Relaxed structures from a DFT study of an N dangling bond (backed by three Ga) near the interface of Al2SiO5 on GaN(0001)

They can include metastable forms and reference structures, such as a clean host or a free molecule. Learned potentials proposed many of the starting structures, and made any amorphous part.

A reaction's end (Al30Ga75H3N75O76Si15, net moment 1 μB), relaxed in HSE06:
274
Lattice="11.4785 0 0 -0.4415 11.47 0 0.5053 -0.5656 23.5528" pbc="T T T"
N 3.581 0.927 0.038
N 0.467 1.666 0.065
N 2.694 3.966 0.097
N 8.072 5.555 0.084
N 10.283 7.845 0.073
N 7.231 8.599 0.054
N 0.994 10.138 0.05
N 9.364 10.88 0.279
Ga 8.433 0.746 0.477
Ga 5.376 1.498 0.499
Ga 7.568 3.737 0.547
Ga 3.635 7.537 0.539
Ga 10.682 3.002 0.648
Ga 4.506 4.517 0.585
Ga 1.418 5.301 0.636
Ga 9.872 6.004 0.619
Ga 6.688 6.822 0.63
Ga 5.848 9.834 0.566
Ga 2.819 10.557 0.597
Ga 2.241 2.197 0.696
Ga 0.584 8.334 0.664
Ga 8.927 9.055 0.732
Ga -0.307 11.389 0.733
N 8.466 0.693 2.48
N 5.394 1.446 2.481
N 7.597 3.74 2.516
N 3.615 7.562 2.537
N 5.847 9.88 2.532
N 2.292 2.194 2.619
N 10.689 2.979 2.594
N 4.51 4.498 2.556
N 1.427 5.295 2.587
N 9.825 6.038 2.576
N 6.72 6.808 2.587
N 0.562 8.333 2.596
N 2.759 10.618 2.559
N 8.944 9.089 2.654
N -0.336 11.381 2.653
Ga 6.711 0.186 3.17
Ga 3.643 0.925 3.199
Ga 8.91 2.47 3.174
Ga 5.833 3.229 3.163
Ga 2.751 3.998 3.197
Ga 11.143 4.766 3.216
Ga 8.044 5.525 3.184
Ga 4.943 6.288 3.174
Ga 1.885 7.062 3.236
Ga 10.276 7.812 3.239
Ga 7.151 8.59 3.211
Ga 4.08 9.339 3.179
Ga 1.009 10.112 3.245
Ga 9.35 10.896 3.217
Ga 0.529 1.706 3.257
N 6.72 0.182 5.131
N 8.924 2.464 5.131
N 5.834 3.23 5.122
N 8.047 5.524 5.142
N 4.946 6.29 5.133
N 4.072 9.351 5.143
N 3.632 0.931 5.157
N 0.538 1.697 5.2
N 2.744 3.989 5.155
N 11.144 4.759 5.161
N 1.87 7.062 5.181
N 10.269 7.828 5.183
N 7.155 8.593 5.162
N 0.99 10.12 5.19
N 9.364 10.891 5.167
Ga 11.573 -0.09 5.827
Ga 8.483 0.689 5.791
Ga 5.393 1.455 5.777
Ga 2.313 2.209 5.812
Ga 10.686 2.978 5.788
Ga 7.597 3.736 5.765
Ga 4.511 4.51 5.77
Ga 1.432 5.271 5.794
Ga 9.817 6.035 5.777
Ga 6.708 6.799 5.767
Ga 3.644 7.568 5.796
Ga 0.557 8.341 5.829
Ga 8.925 9.1 5.792
Ga 5.829 9.867 5.788
Ga 2.757 10.619 5.821
N 8.495 0.688 7.741
N 5.381 1.462 7.725
N 10.695 2.977 7.737
N 7.6 3.732 7.718
N 4.502 4.511 7.723
N 1.435 5.274 7.741
N 9.83 6.037 7.719
N 6.703 6.797 7.718
N 3.645 7.563 7.741
N 8.929 9.095 7.746
N 5.824 9.869 7.742
N 11.566 -0.096 7.792
N 2.305 2.204 7.78
N 0.567 8.357 7.78
N 2.748 10.615 7.785
Ga 6.715 0.196 8.343
Ga 8.05 5.533 8.305
Ga 3.641 0.922 8.408
Ga 0.522 1.697 8.39
Ga 8.934 2.474 8.371
Ga 5.821 3.248 8.36
Ga 2.752 4.005 8.389
Ga 11.151 4.759 8.354
Ga 4.944 6.28 8.397
Ga 1.888 7.057 8.386
Ga 10.272 7.824 8.359
Ga 7.153 8.58 8.357
Ga 4.069 9.327 8.425
Ga 9.348 10.868 8.42
Ga 0.989 10.138 8.468
N 8.072 5.545 10.23
N 6.709 0.227 10.266
N 8.948 2.491 10.332
N 5.813 3.265 10.307
N 11.166 4.754 10.304
N 1.893 7.053 10.318
N 10.306 7.811 10.295
N 7.14 8.568 10.296
N 3.639 0.916 10.377
N 0.503 1.693 10.354
N 2.738 4.005 10.358
N 4.938 6.257 10.356
N 4.068 9.298 10.378
N 9.307 10.86 10.399
N 0.976 10.171 10.482
Ga 9.829 6.038 10.846
Ga 5.403 1.468 10.935
Ga 2.287 2.204 10.883
Ga 7.597 3.793 10.851
Ga 6.718 6.776 10.883
Ga 0.58 8.322 10.938
Ga 5.843 9.883 10.894
Ga 11.484 -0.062 11.042
Ga 8.437 0.716 10.957
Ga 10.7 3.006 10.973
Ga 4.497 4.505 11.04
Ga 1.43 5.3 10.955
Ga 8.908 9.018 10.993
Ga 3.635 7.52 11.105
Ga 2.813 10.592 11.108
H 9.022 8.658 12.479
O 6.007 10.341 12.606
O 2.233 2.091 12.744
O 7.572 3.829 12.699
O 9.793 5.67 12.69
O 6.849 6.406 12.669
O 0.955 8.185 12.747
O 8.343 1.088 12.826
O 5.455 1.823 12.796
O 11.083 0.381 12.895
O 11.106 3.16 12.878
O 4.156 4.16 12.912
O 1.179 5.455 12.855
O 3.557 7.071 12.881
O 3.292 10.455 12.878
Al 7.111 2.265 13.414
Al 0.615 1.78 13.512
Al 11.135 4.834 13.484
Al 8.196 5.43 13.497
Al 3.864 2.241 13.599
Al 2.151 6.648 13.785
Al 9.502 0.19 13.877
O 8.144 10.096 14
Si 6.458 10.077 14.089
Si 0.553 8.816 14.178
Al 6.361 7.042 14.271
Si 4.279 4.764 14.441
O 1.339 10.195 14.446
Si 2.868 10.801 14.375
O 10.496 8.882 14.47
O 3.454 0.899 14.645
O 8.133 7.037 14.605
O 5.954 8.647 14.614
O 5.56 5.603 14.828
Al 8.837 8.636 14.838
O 8.768 4.486 14.869
O 7.119 2.404 15.086
O 4.096 3.252 15.13
O 2.953 5.508 15.096
O 1.156 7.534 15.068
O 6.485 -0.289 15.159
O 0.782 1.718 15.184
O 11.197 5.252 15.26
O 9.719 0.759 15.456
O 3.56 10.287 15.832
Si 9.771 4.762 16.025
Al 0.106 6.76 16.428
O 8.616 9.236 16.408
Al 5.62 -0.376 16.643
Al 1.084 0.844 16.577
Si 6.687 2.438 16.581
Al 3.653 2.399 16.739
O 5.323 1.517 16.837
O 10.107 3.377 16.851
O 0.786 10.597 16.882
Al 9.499 1.349 17.008
O 1.764 3.515 16.965
Al 2.777 5.039 16.961
O 9.704 6.117 16.953
O 6.603 3.885 17.23
O 2.708 0.991 17.301
O 1.471 6.188 17.414
O 11.175 8.165 17.381
Al 2.667 10.644 17.382
O 7.79 1.616 17.537
Al 11.708 3.247 17.695
O 4.007 3.883 17.742
O 3.897 6.608 17.696
O 6.714 6.774 17.748
Si 8.152 9.7 17.824
O 6.542 10.135 17.764
O 11.307 1.393 17.875
Si 0.409 9.432 17.963
O 9.379 -0.284 18.223
Al 8.438 6.735 18.226
O 2.037 9.057 18.183
O 4.222 10.802 18.203
Al 2.42 7.325 18.448
Si 5.322 6.894 18.529
Al 5.555 4.08 18.599
O 8.455 8.444 18.81
O 11.317 4.102 19.152
Al 5.446 10.057 19.213
O 11.259 10.199 19.2
Al 10.756 0.145 19.253
O 8.84 5.316 19.27
O 4.971 8.302 19.274
Al 7.537 1.732 19.397
O 9.159 2.553 19.47
O 6.191 2.816 19.647
O 5.374 5.582 19.556
Si 9.77 4.096 19.662
O 7.099 0.08 19.974
O 2.072 6.959 20.05
O 10.69 0.913 20.893
O 5.346 10.022 21.075
O 1.746 -0.37 21.315
O 7.659 1.981 21.349
O 1.417 2.57 21.326
O 10.134 3.825 21.289
O 2.323 4.728 21.324
O 9.391 7.297 21.316
O 4.606 2.62 21.425
O 6.352 7.495 21.358
O 2.923 9.039 21.38
O 8.032 9.848 21.363
Al 9.437 2.151 21.52
Si 6.235 2.937 21.518
O 6.686 4.48 21.508
Al 5.661 5.877 21.515
O 0.302 6.036 21.489
Si 2.406 6.359 21.501
O 4.044 6.681 21.513
Al 4.605 8.436 21.538
O 0.236 8.647 21.466
Si 6.751 10.794 21.479
Al 0.466 4.236 21.593
Al 7.932 8.137 21.709
Al 0.825 0.99 21.761
Al 3.047 3.209 21.805
Si 1.516 9.594 21.827
Si 10.876 7.322 21.87
H 4.033 0.363 22.573
H 8.54 5.005 22.618
N 7.166 -0.34 23.253
N 9.464 1.941 23.422
N 6.312 2.692 23.424
N 2.313 6.526 23.38
N 11.69 4.172 23.527
N 5.469 5.717 23.539
N 4.629 8.742 23.503
